Relaxed surfaces of KMoNbO6 (P4bm)

Miller indices refer to the conventional cell with roughly a = 7.8 Å, c = 8.0 Å. A slab's termination, or an adsorbate's site, needn't be the most stable one. Unless it was free, the lattice is the bulk crystal's, which may come from another functional.

A (001) slab (8 K, 8 Mo, 8 Nb and 48 O atoms), relaxed in PBEsol with the first 36 atoms held:
72
Lattice="7.7724 0 0 0 7.7724 0 0 0 31.7673" pbc="T T F"
O 2.014 1.872 11.855
O 5.9 2.014 11.855
O 1.872 5.758 11.855
O 5.758 5.9 11.855
Nb 2.018 1.868 13.677
Nb 5.904 2.018 13.677
Nb 1.868 5.754 13.677
Nb 5.754 5.904 13.677
O 5.829 0.022 14.042
O 0.022 1.943 14.042
O 3.908 1.943 14.042
O 1.943 3.864 14.042
O 5.829 3.908 14.042
O 3.864 5.829 14.042
O 7.75 5.829 14.042
O 1.943 7.75 14.042
K 0 0 15.905
K 3.886 0 15.862
K 0 3.886 15.862
K 3.886 3.886 15.905
O 1.979 1.907 16.266
O 5.866 1.979 16.266
O 1.907 5.793 16.266
O 5.793 5.866 16.266
Mo 5.645 1.758 18.032
Mo 1.758 2.128 18.032
Mo 6.014 5.645 18.032
Mo 2.128 6.014 18.032
O 5.821 0.002 18.102
O 3.888 1.934 18.102
O 0.002 1.952 18.102
O 1.934 3.884 18.102
O 5.838 3.888 18.102
O 3.884 5.838 18.102
O 7.77 5.821 18.102
O 1.952 7.77 18.102
K 0 0 7.691
K 3.886 3.886 7.691
O 1.973 1.914 8.098
O 5.859 1.973 8.098
O 1.914 5.8 8.098
O 5.8 5.859 8.098
Mo 5.63 1.743 9.811
Mo 1.743 2.143 9.811
Mo 6.029 5.63 9.811
Mo 2.143 6.029 9.811
O 1.937 0.01 9.947
O 3.876 1.949 9.947
O 7.762 1.937 9.947
O 1.949 3.897 9.947
O 5.823 3.876 9.947
O 0.01 5.835 9.947
O 3.897 5.823 9.947
O 5.835 7.762 9.947
O 1.986 1.9 20.097
O 5.872 1.986 20.097
O 1.9 5.786 20.097
O 5.786 5.872 20.097
Nb 1.969 1.917 21.866
Nb 5.855 1.969 21.866
Nb 1.917 5.803 21.866
Nb 5.803 5.855 21.866
O 5.821 0.007 22.382
O 3.893 1.935 22.382
O 0.007 1.951 22.382
O 1.935 3.88 22.382
O 5.838 3.893 22.382
O 3.88 5.838 22.382
O 7.766 5.821 22.382
O 1.951 7.766 22.382
K 3.886 0 24.009
K 0 3.886 24.009

A (110) slab (12 K, 12 Mo, 12 Nb and 72 O atoms), relaxed in PBEsol with the first 46 atoms held:
108
Lattice="8.1254 0 0 0 10.9918 0 0 0 32.0477" pbc="T T F"
Mo 2.138 8.244 13.015
O 0.372 2.748 13.224
O 4.087 2.748 13.176
Nb 5.908 2.748 13.17
K 0.011 0 13.276
K 0.011 5.496 13.276
O 0.372 8.244 13.327
O 4.087 8.244 13.376
Nb 5.908 8.244 13.382
Mo 2.138 2.748 13.537
O 6.274 1.39 14.634
O 6.274 4.106 14.634
O 2.208 1.382 14.654
O 2.208 4.114 14.654
O 2.208 6.874 14.658
O 6.274 6.854 14.666
O 2.208 9.613 14.658
O 6.274 9.633 14.666
O 0.372 0.051 16.024
O 4.087 0.1 16.024
Nb 5.908 0.106 16.024
K 8.093 2.748 16.024
O 0.372 5.444 16.024
O 4.087 5.396 16.024
Nb 5.908 5.39 16.024
Mo 2.138 5.757 16.024
K 8.093 8.244 16.024
Mo 2.138 10.73 16.024
O 2.208 1.382 17.393
O 6.274 1.39 17.413
O 2.208 4.114 17.393
O 6.274 4.106 17.413
O 2.208 6.874 17.39
O 6.274 6.854 17.382
O 2.208 9.613 17.39
O 6.274 9.633 17.382
Mo 2.138 2.748 18.51
O 0.372 8.244 18.72
O 4.087 8.244 18.672
Nb 5.908 8.244 18.666
K 0.011 0 18.772
O 0.372 2.748 18.823
K 0.011 5.496 18.772
O 4.087 2.748 18.872
Nb 5.908 2.748 18.878
Mo 2.138 8.244 19.033
O 4.435 2.604 7.29
K 7.774 0.547 7.432
O 3.898 8.429 7.42
Nb 4.782 2.832 8.958
O 1.693 0.851 9.096
Mo 3.671 8.223 9.08
O 6.257 1.691 9.179
O 5.72 4.518 9.21
O 2.663 6.708 9.306
O 2.888 3.91 9.416
O 2.157 9.352 9.472
O 5.215 7.368 9.639
O 7.247 10.353 9.596
O 4.339 9.951 9.943
K 0.027 8.056 10.083
O 4.079 1.315 10.242
O 0.505 5.353 10.174
Mo 2.611 0.126 10.352
K 0.142 2.679 10.427
Mo 2.224 5.154 10.504
Nb 5.915 10.989 10.567
Nb 5.73 5.679 10.764
O 4.055 5.565 11.297
O 1.977 1.081 11.737
O 6.372 1.408 11.894
O 2.087 4.062 11.934
O 6.31 4.154 11.889
O 2.072 6.877 11.885
O 6.517 6.975 11.941
O 2.306 9.614 11.908
O 6.133 9.7 11.973
O 2.087 4.062 20.114
O 6.517 6.975 20.106
O 2.306 9.614 20.14
O 6.133 9.7 20.075
O 6.372 1.408 20.153
O 6.31 4.154 20.159
O 2.072 6.877 20.162
O 1.977 1.081 20.311
O 4.055 5.565 20.751
Nb 5.73 5.679 21.283
Mo 2.224 5.154 21.543
Nb 5.915 10.989 21.481
K 0.142 2.679 21.621
Mo 2.611 0.126 21.696
O 4.079 1.315 21.805
O 0.505 5.353 21.873
K 0.027 8.056 21.964
O 4.339 9.951 22.104
O 5.215 7.368 22.409
O 7.247 10.353 22.451
O 2.888 3.91 22.631
O 2.157 9.352 22.575
O 2.663 6.708 22.742
O 5.72 4.518 22.838
O 6.257 1.691 22.868
O 1.693 0.851 22.952
Mo 3.671 8.223 22.968
Nb 4.782 2.832 23.09
K 7.774 0.547 24.616
O 3.898 8.429 24.628
O 4.435 2.604 24.758

A (001) slab (8 K, 8 Mo, 8 Nb and 48 O atoms), relaxed in PBEsol with the first 24 atoms held:
72
Lattice="7.7724 0 0 0 7.7724 0 0 0 29.9912" pbc="T T F"
O 2.014 1.872 11.899
O 5.9 2.014 11.899
O 1.872 5.758 11.899
O 5.758 5.9 11.899
Nb 2.018 1.868 13.72
Nb 5.904 2.018 13.72
Nb 1.868 5.754 13.72
Nb 5.754 5.904 13.72
O 5.829 0.022 14.086
O 0.022 1.943 14.086
O 3.908 1.943 14.086
O 1.943 3.864 14.086
O 5.829 3.908 14.086
O 3.864 5.829 14.086
O 7.75 5.829 14.086
O 1.943 7.75 14.086
K 0 0 15.949
K 3.886 0 15.905
K 0 3.886 15.905
K 3.886 3.886 15.949
O 1.979 1.907 16.309
O 5.866 1.979 16.309
O 1.907 5.793 16.309
O 5.793 5.866 16.309
K 3.886 0 7.944
K 0 3.886 7.944
K 0 0 8.014
K 3.886 3.886 8.014
O 2.003 1.883 8.164
O 5.889 2.003 8.164
O 1.883 5.77 8.164
O 5.77 5.889 8.164
O 5.826 0.011 9.997
Mo 5.691 1.805 9.962
O 0.011 1.947 9.997
O 3.898 1.939 9.997
Mo 1.805 2.081 9.962
O 1.939 3.875 9.997
O 5.833 3.898 9.997
Mo 5.968 5.691 9.962
O 3.875 5.833 9.997
O 7.761 5.826 9.997
Mo 2.081 5.968 9.962
O 1.947 7.761 9.997
O 5.821 0.005 18.14
Mo 5.647 1.761 18.086
O 3.891 1.935 18.14
O 0.005 1.951 18.14
Mo 1.761 2.125 18.086
O 1.935 3.881 18.14
O 5.837 3.891 18.14
Mo 6.011 5.647 18.086
O 3.881 5.837 18.14
O 7.767 5.821 18.14
Mo 2.125 6.011 18.086
O 1.951 7.767 18.14
O 2.032 1.854 20.01
O 5.918 2.032 20.01
O 1.854 5.74 20.01
O 5.74 5.918 20.01
Nb 2.053 1.833 21.839
Nb 5.94 2.053 21.839
Nb 1.833 5.719 21.839
Nb 5.719 5.94 21.839
O 5.825 0.027 22.225
O 0.027 1.947 22.225
O 3.913 1.939 22.225
O 1.939 3.86 22.225
O 5.833 3.913 22.225
O 3.86 5.833 22.225
O 7.746 5.825 22.225
O 1.947 7.746 22.225

A (210) slab (16 K, 16 Mo, 16 Nb and 96 O atoms), relaxed in PBEsol with the first 44 atoms held:
144
Lattice="8.1254 0 0 0 17.3795 0 0 0 29.4838" pbc="T T F"
Mo 2.138 6 12.383
K 8.093 0 13.004
O 2.208 4.351 13.011
O 6.274 4.365 12.994
K 0.011 8.69 13.004
O 2.208 13.029 12.997
O 6.274 13.015 13.014
Mo 2.138 11.379 13.625
Mo 2.138 2.359 13.79
O 0.372 2.656 13.889
O 4.087 2.702 13.905
Nb 5.908 2.708 13.906
O 2.208 6.943 13.875
O 6.274 6.942 13.853
O 0.372 11.28 13.922
O 2.208 15.648 13.867
O 6.274 15.632 13.853
O 4.087 11.265 13.968
Nb 5.908 11.263 13.974
O 2.208 0.867 14.733
O 6.274 0.889 14.732
K 8.093 5.214 14.742
K 0.011 13.904 14.742
O 6.274 9.539 14.752
O 2.208 9.561 14.751
O 4.087 16.542 15.516
Nb 5.908 16.544 15.51
O 2.208 3.485 15.609
O 6.274 3.486 15.631
O 4.087 7.726 15.579
Nb 5.908 7.72 15.577
O 0.372 7.772 15.595
O 2.208 12.159 15.617
O 6.274 12.175 15.631
O 0.372 16.527 15.562
Mo 2.138 8.069 15.693
Mo 2.138 16.428 15.859
K 0.011 1.738 16.48
O 2.208 6.077 16.473
O 6.274 6.063 16.49
K 8.093 10.428 16.48
O 2.208 14.778 16.487
O 6.274 14.792 16.47
Mo 2.138 4.428 17.101
K 8.024 1.422 7.488
O 5.544 4.614 7.465
O 2.962 4.846 7.607
O 1.601 14.269 7.588
K 8.031 9.818 7.66
O 7.01 13.406 7.666
O 0.266 4.217 8.244
O 4.095 13.005 8.208
O 2.109 8.446 8.529
O 1.538 11.671 8.643
O 2.051 17.202 8.616
Mo 2.335 13.208 8.702
O 6.412 0.129 8.847
Mo 2.011 4.203 8.838
Nb 6.518 4.334 8.857
O 6.186 8.697 8.947
Nb 5.894 12.896 8.896
O 2.339 2.454 9.155
K 8.004 15.569 9.172
O 6.238 2.643 9.532
O 6.407 11.225 9.452
Mo 2.157 0.655 10.106
Mo 2.177 9.05 10.127
O 3.863 9.921 10.176
O 2.167 5.09 10.337
O 6.345 5.484 10.326
O 4.038 0.812 10.368
Nb 5.923 0.771 10.447
O 0.425 0.974 10.404
Nb 5.723 9.523 10.421
O 0.548 9.656 10.356
O 2.131 13.888 10.358
O 6.291 13.964 10.378
O 2.335 7.647 11.201
K 0.072 12.067 11.234
O 2.165 16.478 11.261
O 6.263 16.471 11.339
K 0.047 3.432 11.447
O 5.99 7.94 11.471
O 2.222 1.763 12.139
O 4.104 5.954 12.058
O 0.375 6.089 12.107
Nb 5.893 6.141 12.127
O 4.07 14.675 12.097
O 6.291 1.786 12.195
O 2.232 10.435 12.177
O 6.252 10.538 12.177
O 0.341 14.713 12.151
Nb 5.895 14.701 12.209
Mo 2.104 14.928 12.254
Mo 2.089 12.836 17.232
Nb 5.898 4.335 17.344
O 2.197 8.645 17.349
O 6.26 8.623 17.262
O 0.342 13.105 17.277
Nb 5.881 13.076 17.281
O 6.261 17.318 17.29
O 0.378 4.351 17.439
O 4.094 4.385 17.431
O 4.057 13.18 17.441
O 2.234 17.332 17.351
O 6.181 11.318 18.027
O 6.211 2.59 18.147
K 0.029 7.084 18.059
O 2.143 11.319 18.196
K 0.026 15.677 18.154
O 2.252 2.689 18.293
O 0.402 0.814 18.983
Nb 5.858 0.906 19.049
O 0.376 9.523 19.093
O 3.964 9.677 19.133
Nb 5.857 9.743 19.08
O 6.451 13.702 19.122
O 2.061 13.883 19.133
O 4.001 0.691 19.21
O 6.27 5.098 19.161
O 2.21 5.315 19.196
Mo 2.124 1.201 19.274
Mo 2.089 9.808 19.454
O 6.354 16.447 19.933
O 6.09 7.926 19.967
K 8.048 3.365 20.119
O 2.282 8.011 20.343
O 1.947 16.486 20.307
Nb 5.924 14.778 20.531
O 6.38 1.547 20.633
Nb 6.412 6.265 20.639
O 6.284 10.522 20.596
Mo 2.366 14.8 20.608
Mo 1.968 6.267 20.66
O 2.007 1.807 20.881
O 2.024 10.749 20.87
O 0.195 6.057 21.097
O 4.098 14.633 21.142
K 7.967 11.977 21.804
O 1.428 14.196 21.899
O 6.93 14.482 21.934
K 8.019 17.36 21.857
O 2.839 5.642 21.957
O 5.428 5.845 21.985

A (100) slab (8 K, 8 Mo, 8 Nb and 48 O atoms), relaxed in PBEsol with the first 30 atoms held:
72
Lattice="7.7724 0 0 0 8.1254 0 0 0 31.149" pbc="T T F"
Mo 1.758 2.138 13.447
O 5.866 0.372 13.595
O 0.002 2.208 13.623
O 3.888 2.208 13.64
O 5.9 4.087 13.561
Nb 5.904 5.908 13.556
O 0.022 6.274 13.631
O 3.908 6.274 13.632
O 1.979 0.372 13.668
O 2.014 4.087 13.702
Nb 2.018 5.908 13.706
Mo 5.645 2.138 13.816
K 0 0.011 15.574
O 1.952 2.208 15.577
O 5.821 2.208 15.572
O 1.943 6.274 15.597
O 5.829 6.274 15.552
K 3.886 8.093 15.574
Mo 2.128 2.138 17.333
O 5.758 4.087 17.447
Nb 5.754 5.908 17.442
O 5.793 0.372 17.481
O 3.884 2.208 17.509
O 7.77 2.208 17.526
O 3.864 6.274 17.517
O 7.75 6.274 17.518
O 1.907 0.372 17.554
O 1.872 4.087 17.588
Nb 1.868 5.908 17.593
Mo 6.014 2.138 17.702
K 3.958 0.061 7.486
O 2.042 2.184 7.734
O 5.79 6.444 7.796
O 5.756 4.037 9.256
O 5.758 0.666 9.352
Mo 2.119 2.103 9.439
Nb 5.831 5.929 9.456
O 3.768 6.328 9.525
O 0.031 6.255 9.599
O 1.941 0.322 9.695
O 3.873 2.279 9.731
O 1.926 4.156 9.739
O 0.029 2.319 9.759
Mo 6.036 2.296 9.945
Nb 1.919 5.944 9.939
K 3.926 0.061 11.622
O 5.812 6.26 11.638
K 7.739 8.124 11.62
O 1.93 2.207 11.703
O 5.846 2.211 11.684
O 1.944 6.291 11.729
O 5.838 2.203 19.45
O 5.849 6.298 19.412
K 0.042 0 19.512
K 3.854 0.053 19.542
O 1.949 2.224 19.462
O 1.936 6.26 19.511
Mo 1.78 2.28 21.202
Nb 5.869 5.916 21.196
O 5.882 0.339 21.437
O 0.017 2.314 21.425
O 5.868 4.123 21.365
O 3.889 2.268 21.492
O 3.996 6.273 21.59
O 7.69 6.308 21.61
O 1.989 0.611 21.732
Mo 5.649 2.103 21.716
Nb 2.039 5.944 21.697
O 2.03 4.055 21.862
O 5.901 2.193 23.404
O 1.898 6.445 23.355
K 0.03 0.097 23.557
